Relaxed surfaces of Ti6N5O4Mg4 (Cmmm)

Miller indices refer to the conventional cell with roughly a = 4.2 Å, b = 21.3 Å, c = 4.2 Å. A slab's termination, or an adsorbate's site, needn't be the most stable one. Unless it was free, the lattice is the bulk crystal's, which may come from another functional.

A (010) slab (4 Mg, 5 N, 4 O and 6 Ti atoms), relaxed in r2SCAN:
19
Lattice="4.1802 0 0 0 4.1779 0 0 0 23.3748" pbc="T T F"
O 2.09 0 7.34
O 0 2.089 7.317
Mg 0 0 7.378
Mg 2.09 2.089 7.377
N 0 0 9.507
N 2.09 2.089 9.507
Ti 2.09 0 9.57
Ti 0 2.089 9.674
Ti 0 0 11.687
N 0 2.089 11.687
Ti 2.09 2.089 11.687
Ti 0 2.089 13.701
Ti 2.09 0 13.805
N 0 0 13.867
N 2.09 2.089 13.867
Mg 0 0 15.997
O 2.09 0 16.035
Mg 2.09 2.089 15.997
O 0 2.089 16.058
